Relaxed surfaces of SiV2O4 (Fd-3m)

Miller indices refer to the conventional cell with roughly a = 8.3 Å. A slab's termination, or an adsorbate's site, needn't be the most stable one. Unless it was free, the lattice is the bulk crystal's, which may come from another functional.

A (100) slab (32 O, 8 Si and 16 V atoms), relaxed in r2SCAN with the first 23 atoms held:
56
Lattice="5.7984 0 0 0 5.7984 0 0 0 30.0446" pbc="T T F"
O 3.011 0.012 12.345
O 5.687 5.787 12.345
V 1.402 1.45 12.417
V 1.497 4.349 12.417
O 3.011 2.887 12.49
O 5.687 2.911 12.49
Si 4.349 2.899 13.445
O 4.337 1.561 14.4
O 4.361 4.237 14.4
V 0 0.047 14.472
O 1.461 1.561 14.545
O 1.438 4.237 14.545
V 2.899 5.751 14.472
Si 1.45 2.899 15.5
V 4.396 1.45 16.527
O 0.111 2.911 16.455
O 2.788 2.887 16.455
V 4.301 4.349 16.527
O 2.788 0.012 16.6
O 0.111 5.787 16.6
Si 1.45 0 17.555
O 1.461 1.338 18.51
O 1.438 4.46 18.51
Si 1.45 2.898 7.259
O 0.094 2.914 8.242
O 2.806 2.885 8.242
O 2.798 0.009 8.41
V 4.372 1.363 8.36
V 4.326 4.437 8.36
O 0.102 5.791 8.41
Si 1.45 0.001 9.323
O 1.462 1.346 10.3
O 1.437 4.454 10.3
O 4.338 1.342 10.437
V 0.003 2.854 10.361
V 2.895 2.945 10.361
O 4.359 4.457 10.437
Si 4.349 0 11.394
O 4.339 1.341 18.65
V 0.004 2.858 18.611
V 2.895 2.941 18.612
O 4.358 4.457 18.65
Si 4.349 0 19.605
O 2.993 0 20.538
O 5.705 0 20.538
V 1.401 1.507 20.638
V 1.499 4.292 20.638
O 3.022 2.874 20.725
O 5.677 2.924 20.725
Si 4.349 2.899 21.748
V 2.889 0.002 22.602
O 1.49 1.275 22.567
O 4.365 1.502 22.597
O 4.333 4.296 22.597
O 1.408 4.523 22.568
V 0.01 5.796 22.602

A (100) slab (32 O, 8 Si and 16 V atoms), relaxed in r2SCAN:
56
Lattice="5.7984 0 0 0 5.7984 0 0 0 30.9998" pbc="T T F"
O 0.158 0.863 7.368
O 2.74 0.865 7.454
V 4.358 1.73 7.546
Si 1.42 0.836 8.358
O 1.397 2.201 9.341
O 1.373 5.229 9.283
V 5.659 3.721 9.391
V 2.935 3.755 9.416
O 4.294 2.117 9.543
O 4.302 5.251 9.577
Si 4.289 0.768 10.499
O 2.929 0.81 11.429
O 5.642 0.785 11.435
V 1.42 5.125 11.436
V 1.343 2.252 11.457
O 2.94 3.676 11.528
O 5.61 3.69 11.5
Si 4.282 3.693 12.483
O 4.281 2.363 13.448
O 4.304 5.03 13.438
V 2.844 0.752 13.537
V 5.743 0.846 13.533
O 1.404 2.359 13.593
O 1.38 5.036 13.577
Si 1.393 3.701 14.54
O 0.054 3.716 15.495
O 2.73 3.691 15.495
V 4.341 2.253 15.581
V 4.242 5.152 15.574
O 0.055 0.792 15.66
O 2.731 0.817 15.661
Si 1.393 0.802 16.615
O 1.405 2.136 17.578
V 2.84 3.745 17.622
V 5.74 3.651 17.619
O 1.381 5.258 17.563
O 4.28 2.13 17.718
O 4.303 5.262 17.708
Si 4.302 0.793 18.672
O 5.644 0.776 19.628
O 2.974 0.79 19.655
V 1.366 2.225 19.719
O 2.941 3.683 19.721
O 5.654 3.708 19.727
V 1.442 5.15 19.698
Si 4.295 3.666 20.657
O 4.281 2.351 21.578
O 4.289 5.016 21.612
V 5.648 0.855 21.74
V 2.925 0.821 21.764
O 1.388 5.099 21.814
O 1.412 2.329 21.873
Si 1.366 3.734 22.798
V 4.228 4.628 23.609
O 0.047 3.762 23.702
O 2.629 3.762 23.787

A (111) slab (48 O, 12 Si and 24 V atoms), relaxed in r2SCAN:
84
Lattice="5.7984 0 0 0 10.0592 0 0 0 28.7745" pbc="T T F"
V 1.774 1.087 7.577
V 3.625 5.112 7.614
V 5.141 7.596 7.611
O 3.511 1.549 8.425
O 2.065 4.321 8.429
O 5.175 4.348 8.402
O 0.776 6.609 8.392
O 2.316 9.415 8.406
O 4.995 9.328 8.457
O 0.557 1.833 8.706
O 3.708 6.768 8.657
Si 3.68 0.041 9.044
Si 0.725 5.069 8.99
V 3.613 3.328 9.539
V 0.806 8.455 9.533
Si 0.715 1.755 10.295
Si 3.691 6.764 10.295
O 0.721 5.088 10.64
O 3.659 0.052 10.689
O 0.77 0.172 10.788
O 2.089 2.518 10.821
O 5.162 2.53 10.842
O 3.657 5.194 10.782
O 2.334 7.562 10.772
O 5.046 7.554 10.8
V 3.668 1.725 12.039
V 2.17 4.294 11.97
V 0.815 6.756 12.006
V 5.107 9.314 11.987
V 5.093 4.236 12.052
V 2.195 9.255 12.053
O 2.067 0.96 13.247
O 4.989 6.013 13.227
O 3.659 8.328 13.249
O 5.197 0.955 13.262
O 0.75 3.294 13.257
O 3.622 3.421 13.325
O 2.316 5.989 13.257
O 0.746 8.431 13.33
Si 0.734 1.744 13.805
Si 3.652 6.779 13.801
V 3.592 0.067 14.387
V 0.697 5.102 14.383
Si 3.638 3.43 14.97
Si 0.75 8.447 14.975
O 0.718 1.753 15.449
O 3.641 6.793 15.443
O 3.645 1.876 15.515
O 2.301 4.214 15.514
O 4.974 4.207 15.532
O 0.756 6.899 15.525
O 2.084 9.223 15.546
O 5.212 9.239 15.512
V 2.186 0.943 16.716
V 0.785 3.443 16.748
V 5.092 5.974 16.733
V 5.068 0.877 16.79
V 2.199 5.913 16.796
V 3.706 8.468 16.761
O 5.006 2.642 17.948
O 2.287 2.635 17.966
O 3.657 4.986 17.99
O 2.136 7.683 17.965
O 5.226 7.684 18.002
O 0.749 10.047 17.993
O 3.607 0.076 18.114
O 0.736 5.111 18.065
Si 3.642 3.422 18.507
Si 0.787 8.467 18.486
V 0.749 1.815 19.206
V 3.707 6.74 19.256
Si 0.698 5.18 19.73
Si 3.556 0.072 19.752
O 3.606 3.332 20.109
O 0.837 8.512 20.12
O 0.766 3.6 20.25
O 4.89 0.907 20.311
O 2.065 5.895 20.282
O 5.187 5.862 20.311
O 2.248 0.825 20.353
O 3.681 8.632 20.386
V 5.087 2.809 21.041
V 2.236 7.591 21.135
V 0.656 0.106 21.201

A (311) slab (80 O, 20 Si and 40 V atoms, net moment 0.6 μB), relaxed in r2SCAN with the first 50 atoms held:
140
Lattice="10.0592 0 0 -3.3745 11.1096 0 0 0 26.9249" pbc="T T F"
Si 2.527 2.263 11.339
Si 0.84 7.817 11.339
O 0.975 1.793 11.612
O 5.886 1.877 11.589
O 5.09 4.433 11.58
O -0.712 7.348 11.612
O 4.199 7.431 11.589
O 3.403 9.988 11.58
O 0.074 4.566 11.76
O -1.613 10.12 11.76
V 7.561 0.722 12.226
V 5.873 6.277 12.226
O 3.314 2.5 12.763
O 1.627 8.054 12.763
O 2.4 5.243 12.9
O 0.712 10.798 12.9
O 8.33 2.599 12.963
O 7.547 5.184 12.964
O 6.643 8.154 12.963
O 5.86 10.739 12.964
Si 0.848 4.786 13.194
Si -0.84 10.341 13.194
V 0.043 1.537 13.483
V 5.018 1.47 13.523
V 4.202 4.306 13.543
V 3.331 7.025 13.523
V -1.644 7.091 13.483
V 2.515 9.86 13.543
Si 7.557 3.776 13.812
Si 5.869 9.33 13.812
O 1.748 0.391 14.053
O 6.005 3.306 14.085
O 0.857 3.39 14.062
O 0.06 5.946 14.053
O -0.83 8.945 14.062
O 4.317 8.861 14.085
O 6.791 0.524 14.233
O 5.104 6.079 14.233
V 2.531 2.235 14.699
V 0.844 7.79 14.699
O 8.344 4.013 15.236
O 6.657 9.568 15.236
O 4.205 1.143 15.437
O 9.117 1.201 15.373
O 3.301 4.112 15.436
O 2.518 6.698 15.437
O 7.429 6.756 15.373
O 1.613 9.667 15.436
Si 7.565 0.744 15.667
Si 5.877 6.299 15.667
V 4.178 8.728 7.574
O 7.584 2.136 8.001
O 2.036 5.132 7.992
O 6.657 5.144 7.994
O 5.823 7.718 7.982
O 0.205 10.595 8.025
O 4.888 10.598 8.016
O 2.428 2.262 8.116
O 0.657 7.745 8.106
Si 0.855 1.806 8.252
Si -0.882 7.253 8.263
V 8.063 3.941 8.463
V 4.169 1.252 8.646
V 2.435 6.89 8.553
V 1.606 9.497 8.558
V 6.629 9.611 8.562
V 3.313 3.953 8.66
Si 7.554 0.748 8.802
Si 5.88 6.288 8.803
O 0.827 0.346 9.095
O 5.987 0.26 9.099
O -0.015 2.997 9.061
O -0.88 5.773 9.087
O 4.302 5.835 9.11
O -1.7 8.471 9.099
O 4.996 3.04 9.339
O 3.359 8.579 9.372
V 0.873 4.786 9.725
V -0.863 10.315 9.738
O 8.336 0.962 10.281
O 6.637 6.548 10.282
O 7.402 3.719 10.398
O 5.736 9.279 10.423
O 3.298 1.072 10.51
O 2.524 3.689 10.515
O 1.646 6.656 10.494
O 0.845 9.236 10.49
Si 5.833 3.259 10.698
Si 4.191 8.828 10.755
V 5.084 0.027 10.999
V -0.849 2.795 11.039
V 8.339 5.499 11.029
V 3.411 5.584 11.01
V 6.669 11.069 11.034
V -2.526 8.335 11.058
V 5.062 3.041 15.943
V 3.376 8.606 15.945
V 0.866 0.268 16.039
V -0.004 2.975 16.023
V -0.826 5.822 16.029
V -1.683 8.536 16.029
Si 2.518 5.286 16.257
Si 0.85 10.847 16.297
O 6.766 1.904 16.518
O 5.856 4.898 16.526
O 5.076 7.458 16.519
O 4.212 10.45 16.525
O 0.973 4.815 16.564
O -0.711 10.372 16.563
O 1.782 2.061 16.699
O 0.108 7.587 16.698
V 7.534 3.758 17.193
V 5.93 9.315 17.212
O 3.344 5.538 17.66
O 1.687 11.099 17.659
O 4.148 2.71 17.877
O 2.459 8.295 17.88
O 0.008 0.037 17.972
O 9.23 2.673 17.958
O -1.687 5.583 17.957
O -2.469 8.238 17.969
Si 2.569 2.214 18.168
Si 0.859 7.861 18.168
V 5.937 1.671 18.399
V 5.063 4.545 18.434
V 0.115 4.55 18.423
V 3.325 10.145 18.367
V 4.273 7.303 18.46
V -1.411 10.153 18.486
Si 9.209 1.211 18.808
Si 7.536 6.783 18.803
O 6.487 3.45 18.948
O 5.971 6.314 18.919
O 4.819 9.033 18.912
O 7.628 0.744 18.951
O 2.538 0.843 18.972
O 1.849 3.454 18.988
O 0.947 6.424 18.978
O 0.091 8.995 18.975
V 2.434 5.249 19.419

A (310) slab (64 O, 16 Si and 32 V atoms, net moment 1 μB), relaxed in r2SCAN with the first 42 atoms held:
112
Lattice="8.2199 0 0 0 12.9656 0 0 0 24.4495" pbc="T T F"
V 6.165 5.813 10.584
O 4.038 5.939 10.587
O 4.182 12.412 10.566
O 0.072 5.74 10.687
O 8.148 12.212 10.665
V 2.055 12.339 10.669
O 6.093 1.257 11.17
O 2.127 7.719 11.18
V 0 1.254 11.296
Si 1.027 4.538 11.275
V 0 7.822 11.253
Si 7.192 11.021 11.275
O 2.127 1.357 11.369
O 6.093 7.819 11.379
O 0.072 3.336 11.862
V 2.055 9.703 11.88
O 8.148 9.829 11.884
O 4.038 3.137 11.962
V 6.165 3.263 11.965
O 4.182 9.63 11.983
O 1.983 5.147 12.466
O 6.237 11.609 12.477
V 4.11 11.711 12.55
Si 3.082 1.945 12.571
V 4.11 5.144 12.592
Si 5.137 8.428 12.571
O 6.237 5.247 12.665
O 1.983 11.708 12.676
V 6.165 0.627 13.177
O 4.038 0.753 13.18
O 4.182 7.225 13.159
O 0.072 0.554 13.28
O 8.148 7.026 13.259
V 2.055 7.152 13.262
O 2.127 2.533 13.773
V 0 2.635 13.846
O 6.093 9.037 13.763
Si 7.192 5.835 13.868
V 0 9.034 13.889
Si 1.027 12.317 13.868
O 6.093 2.632 13.973
O 2.127 9.136 13.962
V 4.355 2.039 7.429
O 2.628 2.732 7.39
Si 3.19 12.5 7.427
O 6.202 2.644 7.517
Si 4.934 6.18 7.473
V 3.863 9.089 7.538
O 1.925 9.212 7.456
O 5.86 9.301 7.457
O 4.058 11.147 8.019
O 0.019 4.402 8.139
V 2.135 4.462 8.139
O 4.187 4.854 8.051
V 6.207 10.998 8.114
O 8.18 10.954 8.13
Si 7.209 3.234 8.627
O 6.15 6.511 8.584
Si 0.975 9.747 8.621
O 2.033 12.893 8.617
V 0.048 6.403 8.734
V 8.132 12.936 8.711
O 2.086 6.451 8.823
O 6.089 12.953 8.805
O 8.184 1.989 9.239
O 0.003 8.523 9.229
V 2.102 1.946 9.258
V 6.096 8.496 9.318
O 4.218 1.855 9.429
O 3.976 8.309 9.401
O 6.279 3.828 9.901
V 4.171 3.965 9.941
O 1.926 10.337 9.88
Si 5.164 0.626 9.984
Si 3.022 7.074 9.975
V 4.051 10.333 10.01
O 2.026 3.923 10.114
O 6.196 10.457 10.091
O 0.065 11.102 14.422
V 2.07 4.527 14.497
O 8.138 4.643 14.48
O 4.196 4.549 14.604
O 4.034 11.059 14.572
V 6.145 11.081 14.558
O 6.242 6.445 15.033
O 1.985 12.924 15.036
Si 3.086 9.814 15.137
O 6.171 0.069 15.247
Si 5.127 3.289 15.152
V 4.155 6.67 15.206
V 4.071 0.142 15.32
O 2.018 6.514 15.301
O 4.154 2.124 15.64
O 4.02 8.629 15.632
O 0.059 1.817 15.812
V 2.207 1.882 15.893
O 8.209 8.26 15.912
V 5.979 8.372 15.89
O 1.88 3.689 16.312
O 6.073 3.894 16.337
O 6.265 10.148 16.316
V 8.207 10.346 16.337
O 2.135 10.4 16.328
V 8.171 3.785 16.399
Si 1.013 7.066 16.519
Si 7.112 0.721 16.627
V 6.351 5.719 16.921
V 1.831 12.209 16.929
O 0.057 5.82 17.046
O 8.168 12.357 16.957
O 2.991 0.56 17.213
O 5.249 7.127 17.185
